Relaxed structures: Fm-3m TmN(100) on Pna21 CdP2(100)

5 cells of TmN(100) on 2 of CdP2(100), with [031] along [01-1]; the film is strained by +1.2% and −3.2% in the plane and +0.6% along its normal. The learned potential PET-MAD placed the film on the substrate, for up to three pairs of terminations. DFT then relaxed up to 6 Å on each side of the interface, with the rest of the substrate held and the rest of the film rigid, and the same atoms of each slab alone.

The interface (16 Cd, 50 N, 32 P and 50 Tm atoms), relaxed in r2SCAN+rVV10:
148
Lattice="5.1701 5.4024 0 -5.1701 5.4024 0 0 0 56" pbc="T T F"
P -0.648 2.498 7.005
P -0.648 7.901 7.005
Cd -2.375 6.047 7.29
Cd 2.795 6.047 7.29
P -1.759 3.843 8.297
P 3.411 3.843 8.297
P 0.71 1.497 8.45
P 0.71 6.899 8.45
P 1.788 3.017 9.556
P 1.788 8.42 9.556
Cd 0.014 4.845 9.896
Cd 0.014 10.248 9.896
Cd -2.582 7.562 11.789
Cd 2.588 7.562 11.789
P -0.795 5.72 12.124
P 4.375 5.72 12.124
P -1.813 4.176 13.248
P 3.357 4.176 13.248
P 0.772 1.226 13.372
P 0.772 6.628 13.372
P -3.38 5.085 14.496
P 1.79 5.085 14.496
Cd 0.003 3.242 14.831
Cd 0.003 8.645 14.831
Cd -2.582 5.944 16.749
Cd 2.588 5.944 16.749
P -0.795 2.384 17.084
P -0.795 7.786 17.084
P -1.813 3.927 18.207
P 3.357 3.927 18.207
P 0.772 1.475 18.332
P 0.772 6.878 18.332
P 1.79 3.019 19.455
P 1.79 8.421 19.455
Cd 0.003 4.861 19.791
Cd 0.003 10.264 19.791
Cd -2.606 7.445 21.656
Cd 2.603 7.701 21.781
P 4.399 5.799 21.991
P -0.809 5.63 22.092
P 3.238 4.249 22.972
P 0.783 1.221 23.335
P 0.707 6.722 23.268
P -1.803 4.188 23.412
P 1.995 5.348 24.368
P -3.389 5.199 24.605
Cd 0.359 3.396 24.706
Cd -0.809 8.17 24.734
Tm 2.934 4.748 27.049
Tm -3.31 6.776 27.048
N -1.192 7.932 26.976
N 0.816 3.526 27.103
Tm -0.173 5.735 27.111
Tm 0.928 9.034 27.146
N -0.202 0.35 27.246
Tm -1.259 2.482 27.208
N -2.188 4.634 27.293
N 1.86 6.866 27.269
Tm -0.176 0.34 29.499
N -1.201 2.502 29.51
Tm 0.868 3.574 29.474
N 2.916 4.643 29.462
Tm -2.238 4.689 29.513
N -0.177 5.761 29.457
N -3.262 6.848 29.467
Tm 1.879 6.822 29.508
Tm -1.215 7.924 29.48
N 0.841 8.997 29.494
N -0.177 0.348 31.888
Tm -1.211 2.509 31.888
N 0.857 3.589 31.888
N -2.245 4.67 31.888
Tm 2.925 4.67 31.888
Tm -0.177 5.75 31.888
Tm -3.279 6.83 31.888
N 1.891 6.83 31.888
N -1.211 7.911 31.888
Tm 0.857 8.991 31.888
Tm -0.177 0.348 34.29
N -1.211 2.509 34.29
Tm 0.857 3.589 34.29
Tm -2.245 4.67 34.29
N 2.925 4.67 34.29
N -0.177 5.75 34.29
N -3.279 6.83 34.29
Tm 1.891 6.83 34.29
Tm -1.211 7.911 34.29
N 0.857 8.991 34.29
N -0.177 0.348 36.693
Tm -1.211 2.509 36.693
N 0.857 3.589 36.693
N -2.245 4.67 36.693
Tm 2.925 4.67 36.693
Tm -0.177 5.75 36.693
Tm -3.279 6.83 36.693
N 1.891 6.83 36.693
N -1.211 7.911 36.693
Tm 0.857 8.991 36.693
Tm -0.177 0.348 39.095
N -1.211 2.509 39.095
Tm 0.857 3.589 39.095
Tm -2.245 4.67 39.095
N 2.925 4.67 39.095
N -0.177 5.75 39.095
N -3.279 6.83 39.095
Tm 1.891 6.83 39.095
Tm -1.211 7.911 39.095
N 0.857 8.991 39.095
N -0.177 0.348 41.497
Tm -1.211 2.509 41.497
N 0.857 3.589 41.497
N -2.245 4.67 41.497
Tm 2.925 4.67 41.497
Tm -0.177 5.75 41.497
Tm -3.279 6.83 41.497
N 1.891 6.83 41.497
N -1.211 7.911 41.497
Tm 0.857 8.991 41.497
Tm -0.177 0.348 43.9
N -1.211 2.509 43.9
Tm 0.857 3.589 43.9
Tm -2.245 4.67 43.9
N 2.925 4.67 43.9
N -0.177 5.75 43.9
N -3.279 6.83 43.9
Tm 1.891 6.83 43.9
Tm -1.211 7.911 43.9
N 0.857 8.991 43.9
N -0.178 0.351 46.416
Tm -1.211 2.508 46.4
N 0.856 3.592 46.416
N -2.246 4.673 46.416
Tm 2.925 4.669 46.4
Tm -0.177 5.749 46.4
Tm -3.279 6.83 46.4
N 1.89 6.834 46.416
N -1.212 7.914 46.416
Tm 0.857 8.991 46.4
Tm -0.177 0.347 48.838
N -1.212 2.509 48.777
Tm 0.857 3.588 48.838
Tm -2.246 4.669 48.838
N 2.924 4.67 48.777
N -0.178 5.75 48.777
N -3.281 6.831 48.777
Tm 1.891 6.83 48.838
Tm -1.212 7.91 48.838
N 0.856 8.992 48.777

The strained slab of Fm-3m TmN(100) alone (50 N and 50 Tm atoms), relaxed in r2SCAN+rVV10:
100
Lattice="5.1701 5.4024 0 -5.1701 5.4024 0 0 0 35.84" pbc="T T F"
N -0.159 0.344 7.211
Tm -1.193 2.504 7.174
N 0.875 3.585 7.211
N -2.227 4.665 7.211
Tm 2.943 4.665 7.174
Tm -0.159 5.745 7.174
Tm -3.261 6.826 7.174
N 1.909 6.826 7.211
N -1.193 7.907 7.211
Tm 0.875 8.987 7.174
Tm -0.158 0.343 9.514
N -1.193 2.504 9.498
Tm 0.875 3.584 9.514
Tm -2.227 4.665 9.514
N 2.943 4.665 9.498
N -0.159 5.746 9.498
N -3.261 6.826 9.498
Tm 1.91 6.825 9.514
Tm -1.192 7.906 9.514
N 0.875 8.987 9.498
N -0.159 0.343 11.914
Tm -1.193 2.504 11.914
N 0.875 3.584 11.914
N -2.227 4.665 11.914
Tm 2.943 4.665 11.914
Tm -0.159 5.745 11.914
Tm -3.261 6.826 11.914
N 1.909 6.826 11.914
N -1.193 7.906 11.914
Tm 0.875 8.987 11.914
Tm -0.159 0.343 14.316
N -1.193 2.504 14.316
Tm 0.875 3.584 14.316
Tm -2.227 4.665 14.316
N 2.943 4.665 14.316
N -0.159 5.745 14.316
N -3.261 6.826 14.316
Tm 1.909 6.826 14.316
Tm -1.193 7.906 14.316
N 0.875 8.987 14.316
N -0.159 0.343 16.718
Tm -1.193 2.504 16.718
N 0.875 3.584 16.718
N -2.227 4.665 16.718
Tm 2.943 4.665 16.718
Tm -0.159 5.745 16.718
Tm -3.261 6.826 16.718
N 1.909 6.826 16.718
N -1.193 7.906 16.718
Tm 0.875 8.987 16.718
Tm -0.159 0.343 19.121
N -1.193 2.504 19.121
Tm 0.875 3.584 19.121
Tm -2.227 4.665 19.121
N 2.943 4.665 19.121
N -0.159 5.745 19.121
N -3.261 6.826 19.121
Tm 1.909 6.826 19.121
Tm -1.193 7.906 19.121
N 0.875 8.987 19.121
N -0.159 0.343 21.523
Tm -1.193 2.504 21.523
N 0.875 3.584 21.523
N -2.227 4.665 21.523
Tm 2.943 4.665 21.523
Tm -0.159 5.745 21.523
Tm -3.261 6.826 21.523
N 1.909 6.826 21.523
N -1.193 7.906 21.523
Tm 0.875 8.987 21.523
Tm -0.159 0.343 23.925
N -1.193 2.504 23.925
Tm 0.875 3.584 23.925
Tm -2.227 4.665 23.925
N 2.943 4.665 23.925
N -0.159 5.745 23.925
N -3.261 6.826 23.925
Tm 1.909 6.826 23.925
Tm -1.193 7.906 23.925
N 0.875 8.987 23.925
N -0.16 0.346 26.442
Tm -1.193 2.503 26.426
N 0.874 3.588 26.442
N -2.228 4.668 26.442
Tm 2.943 4.664 26.426
Tm -0.159 5.745 26.426
Tm -3.261 6.825 26.426
N 1.908 6.829 26.442
N -1.194 7.91 26.442
Tm 0.875 8.986 26.426
N -1.194 2.505 28.802
N 2.942 4.665 28.802
N -0.161 5.746 28.802
N -3.263 6.826 28.802
N 0.873 8.987 28.802
Tm -0.16 0.342 28.864
Tm 0.875 3.584 28.864
Tm -2.228 4.664 28.864
Tm 1.909 6.825 28.864
Tm -1.194 7.906 28.864
